Relaxed crystal structures

Y4O4S3 (Amm2), relaxed in r2SCAN:
{"group": "Amm2", "cell": {"a": 8.155, "b": 3.775, "c": 12.082}, "sites": [["Y", "2a", 0, 0, 0], ["Y", "2b", 0.5, 0, 0.0175], ["Y", "4c", 0.2358, 0, 0.6865], ["O", "2a", 0, 0, 0.5925], ["O", "2b", 0.5, 0, 0.6198], ["O", "4c", 0.2449, 0, 0.0854], ["S", "2a", 0, 0, 0.3172], ["S", "4c", 0.3683, 0, 0.3521]]}

YOS (Cmce), relaxed in r2SCAN:
{"group": "Cmce", "cell": {"a": 12.414, "b": 5.668, "c": 5.659}, "sites": [["Y", "8d", 0.3356, 0, 0], ["O", "8e", 0.25, 0.2421, 0.25], ["S", "8f", 0, 0.3699, 0.3693]]}

Y2OS2 (P21/c), relaxed in r2SCAN:
{"group": "P2_1/c", "cell": {"a": 8.282, "b": 6.89, "c": 6.866, "beta": 99.48}, "sites": [["Y", "4e", 0.0757, 0.1444, 0.3217], ["Y", "4e", 0.3612, 0.5541, 0.2497], ["O", "4e", 0.1166, 0.0872, 0.6494], ["S", "4e", 0.1801, 0.6335, 0.5758], ["S", "4e", 0.4241, 0.2234, 0.4694]]}

Y2S3 (P21/m), relaxed in r2SCAN:
{"group": "P2_1/m", "cell": {"a": 10.201, "b": 4.033, "c": 17.646, "beta": 98.63}, "sites": [["Y", "2e", 0.013, 0.25, 0.101], ["Y", "2e", 0.3112, 0.25, 0.4798], ["Y", "2e", 0.3126, 0.25, 0.7796], ["Y", "2e", 0.3757, 0.25, 0.0699], ["Y", "2e", 0.6702, 0.25, 0.7185], ["Y", "2e", 0.9513, 0.25, 0.3852], ["S", "2e", 0.1323, 0.25, 0.9687], ["S", "2e", 0.1816, 0.25, 0.3184], ["S", "2e", 0.2306, 0.25, 0.6273], ["S", "2e", 0.4484, 0.25, 0.9248], ["S", "2e", 0.4928, 0.25, 0.2319], ["S", "2e", 0.5491, 0.25, 0.5757], ["S", "2e", 0.7897, 0.25, 0.8687], ["S", "2e", 0.8619, 0.25, 0.2177], ["S", "2e", 0.8844, 0.25, 0.5327]]}

YS2 (C2/m), relaxed in r2SCAN:
{"group": "C2/m", "cell": {"a": 8.836, "b": 4.281, "c": 7.324, "beta": 95.53}, "sites": [["Y", "4i", 0.1779, 0, 0.2216], ["S", "4i", 0.1365, 0, 0.8466], ["S", "4i", 0.3925, 0, 0.5449]]}
